Relaxed structures: C2/c LaNbO4(110) on Fd-3m Ge(111)

2 cells of LaNbO4(110) on 5 of Ge(111), with [1-10] along [1-21]; the film is strained by +3.8% and +1.0% in the plane and −1.6% along its normal. The learned potential PET-MAD placed the film on the substrate, for up to three pairs of terminations. DFT then relaxed up to 6 Å on each side of the interface, with the rest of the substrate held and the rest of the film rigid, and the same atoms of each slab alone.

The interface (70 Ge, 5 H, 16 La, 16 Nb and 64 O atoms), relaxed in r2SCAN+rVV10:
171
Lattice="0 6.9296 0 -10.002 -3.4648 0 0 0 56" pbc="T T F"
H -7.991 -2.309 6.686
H -9.992 1.156 6.686
H -5.991 1.156 6.686
H -1.99 1.156 6.686
H -3.99 4.621 6.686
Ge -7.993 -2.308 8.228
Ge -9.993 1.157 8.228
Ge -5.992 1.157 8.228
Ge -1.992 1.157 8.228
Ge -3.992 4.622 8.228
Ge -9.994 -1.153 9.008
Ge -5.993 -1.153 9.008
Ge -7.994 2.312 9.008
Ge -3.993 2.312 9.008
Ge -1.992 5.776 9.008
Ge -9.995 -1.154 11.452
Ge -5.994 -1.154 11.452
Ge -7.994 2.31 11.452
Ge -3.993 2.311 11.452
Ge -1.993 5.775 11.452
Ge -7.995 0 12.274
Ge -3.994 0 12.274
Ge -9.995 3.465 12.274
Ge -5.994 3.465 12.274
Ge -1.993 3.465 12.274
Ge -8.002 0 14.724
Ge -4.001 0 14.724
Ge 0 0 14.724
Ge -6.001 3.465 14.724
Ge -2 3.465 14.724
Ge -8.002 -2.31 15.54
Ge -6.001 1.155 15.54
Ge -2 1.155 15.54
Ge -4.001 4.62 15.54
Ge 0 4.62 15.54
Ge -8.002 -2.31 17.99
Ge -6.001 1.155 17.99
Ge -2 1.155 17.99
Ge -4.001 4.62 17.99
Ge 0 4.62 17.99
Ge -6.001 -1.155 18.807
Ge -8.002 2.31 18.807
Ge -4.001 2.31 18.807
Ge 0 2.31 18.807
Ge -2 5.775 18.807
Ge -6.001 -1.155 21.257
Ge -8.002 2.31 21.257
Ge -4.001 2.31 21.257
Ge 0 2.31 21.257
Ge -2 5.775 21.257
Ge -8.002 0 22.073
Ge -4.001 0 22.073
Ge 0 0 22.073
Ge -6.001 3.465 22.073
Ge -2 3.465 22.073
Ge -8.025 0.007 24.528
Ge -4.001 0.032 24.527
Ge -9.987 3.461 24.545
Ge -5.999 3.467 24.523
Ge -1.974 3.484 24.536
Ge -6.031 1.159 25.328
Ge -1.987 1.166 25.325
Ge -3.996 4.637 25.27
Ge -7.975 -2.296 25.374
Ge -9.99 1.174 25.41
Ge -3.853 4.631 27.711
Ge -1.96 1.123 27.779
Ge -6.016 1.233 27.786
Ge -8.03 -2.24 27.857
Ge -0.115 4.587 27.88
Ge -3.996 2.318 28.439
Ge -5.79 -1.061 28.568
Ge -8.07 2.293 28.657
Ge -0.065 2.317 28.835
Ge -2.029 5.819 28.824
O -5.539 -0.874 30.46
O -8.019 2.373 30.526
La -7.84 -2.038 30.991
La -2.647 3.011 31.048
O -0.671 4.506 31.154
O -2.748 0.633 31.603
O -4.988 2.187 31.741
O -9.731 -3.189 31.894
Nb -4.233 -0.376 31.901
Nb -9.217 1.578 31.974
O -8.276 -0.074 32.245
O -3.478 4.896 32.307
O -6.492 4.48 32.879
O -1.37 2.604 33.016
Nb -5.635 2.847 33.308
Nb -0.684 0.932 33.396
O -4.922 0.057 33.581
O -9.861 1.906 33.755
O -7.029 1.85 34.076
O -2.003 0.01 34.351
O -4.154 2.961 34.429
O -9.214 -2.201 34.469
La -7.18 -0.648 34.471
La -2.114 4.493 34.513
La -3.688 0.956 35.776
La -8.663 2.71 35.779
O -1.509 2.511 35.854
O -6.51 4.243 35.854
O -8.62 0.183 36.239
O -3.619 5.38 36.239
O -5.867 -0.021 36.576
O -0.865 5.176 36.576
Nb -0.127 2.775 37.059
Nb -5.128 4.507 37.059
O -9.499 -2.418 37.319
O -4.498 2.779 37.319
O -2.51 0.491 37.859
O -7.511 2.224 37.859
Nb -6.872 0.499 38.121
Nb -1.871 5.696 38.121
O -6.136 -1.903 38.603
O -1.135 3.295 38.603
O -8.381 -0.376 38.939
O -3.38 4.822 38.939
O -5.485 0.76 39.321
O -0.484 5.957 39.321
La -3.356 2.293 39.413
La -8.357 4.026 39.413
La -4.909 -1.207 40.674
La -9.91 0.525 40.674
O -2.775 0.325 40.763
O -7.776 2.058 40.763
O -9.886 -2.003 41.148
O -4.885 3.194 41.148
O -7.132 -2.207 41.485
O -2.131 2.99 41.485
Nb -1.392 0.589 41.968
Nb -6.393 2.321 41.968
O -5.763 0.594 42.228
O -0.762 5.791 42.228
O -8.777 0.038 42.767
O -3.776 5.235 42.767
Nb -8.137 -1.687 43.03
Nb -3.136 3.51 43.03
O -2.4 1.109 43.511
O -7.401 2.841 43.511
O -9.646 -2.561 43.848
O -4.646 2.636 43.848
O -6.75 -1.426 44.23
O -1.749 3.771 44.23
La -4.622 0.107 44.322
La -9.623 1.84 44.322
La -1.136 1.755 45.569
La -6.137 3.487 45.569
O -9.073 -0.131 45.657
O -4.072 5.066 45.657
O -6.215 1.056 45.907
O -1.214 6.253 45.907
O -3.349 0.86 46.512
O -8.35 2.592 46.512
Nb -7.611 0.093 46.767
Nb -2.61 5.291 46.767
O -6.754 -1.566 47.055
O -1.753 3.632 47.055
O -9.999 -2.074 47.769
O -4.998 3.123 47.769
Nb -4.075 1.518 48.146
Nb -9.076 3.251 48.146
O -8.319 0.372 48.433
O -3.318 5.569 48.433
O -5.344 0.413 48.908
O -0.343 5.61 48.908
La -5.621 -1.886 48.99
La -0.62 3.311 48.99
O -2.749 2.057 49.287
O -7.75 3.789 49.287

The strained slab of C2/c LaNbO4(110) alone (16 La, 16 Nb and 64 O atoms), relaxed in r2SCAN+rVV10:
96
Lattice="0 6.9296 0 -10.002 -3.4648 0 0 0 32" pbc="T T F"
O -5.497 -0.906 6.741
O -0.496 4.292 6.741
La -7.615 -2.202 7.062
O -2.896 0.686 7.143
O -7.896 2.418 7.143
La -2.614 2.996 7.061
O -9.946 -2.774 7.585
O -4.946 2.425 7.585
Nb -4.192 -0.386 7.91
Nb -9.193 1.346 7.91
O -8.301 -0.278 8.281
O -3.3 4.92 8.281
O -1.453 2.662 8.984
O -6.454 4.394 8.985
Nb -0.657 0.957 9.254
Nb -5.658 2.689 9.254
O -4.974 0.308 9.518
O -9.974 2.039 9.519
O -2.127 0.057 10.085
O -7.128 1.789 10.085
O -9.207 -2.239 10.371
O -4.206 2.958 10.371
La -7.143 -0.665 10.472
La -2.142 4.532 10.472
La -3.657 0.983 11.711
La -8.658 2.715 11.711
O -1.511 2.527 11.814
O -6.512 4.259 11.814
O -8.622 0.198 12.199
O -3.621 5.396 12.199
O -5.868 -0.005 12.536
O -0.867 5.192 12.536
Nb -0.128 2.79 13.019
Nb -5.129 4.523 13.019
O -9.5 -2.402 13.279
O -4.499 2.795 13.279
O -2.511 0.507 13.819
O -7.512 2.24 13.819
Nb -6.873 0.514 14.081
Nb -1.872 5.712 14.081
O -6.137 -1.887 14.563
O -1.136 3.31 14.563
O -8.383 -0.36 14.899
O -3.382 4.837 14.899
O -5.487 0.776 15.281
O -0.485 5.973 15.281
La -8.359 -2.888 15.373
La -3.358 2.309 15.373
La -4.911 -1.191 16.634
La -9.912 0.541 16.634
O -2.776 0.341 16.723
O -7.777 2.073 16.723
O -9.887 -1.987 17.108
O -4.886 3.21 17.108
O -7.134 -2.191 17.445
O -2.133 3.006 17.445
Nb -1.394 0.605 17.928
Nb -6.395 2.337 17.928
O -5.765 0.609 18.188
O -0.764 5.806 18.188
O -8.778 0.054 18.727
O -3.777 5.251 18.727
Nb -8.139 -1.671 18.99
Nb -3.138 3.526 18.99
O -2.402 1.125 19.471
O -7.403 2.857 19.471
O -9.648 -2.545 19.808
O -4.647 2.652 19.808
O -6.752 -1.41 20.19
O -1.751 3.787 20.19
La -4.624 0.123 20.281
La -9.625 1.856 20.281
La -1.137 1.77 21.529
La -6.138 3.503 21.529
O -9.075 -0.115 21.617
O -4.073 5.082 21.617
O -6.217 1.072 21.867
O -1.216 6.269 21.867
O -3.351 0.876 22.472
O -8.352 2.608 22.472
Nb -7.612 0.109 22.727
Nb -2.611 5.306 22.727
O -6.756 -1.55 23.015
O -1.755 3.647 23.015
O -10 -2.058 23.729
O -4.999 3.139 23.729
Nb -4.076 1.534 24.107
Nb -9.077 3.266 24.107
O -8.321 0.387 24.393
O -3.32 5.585 24.393
O -5.346 0.428 24.867
O -0.345 5.626 24.867
La -5.623 -1.87 24.95
La -0.622 3.327 24.95
O -2.751 2.073 25.247
O -7.752 3.805 25.247
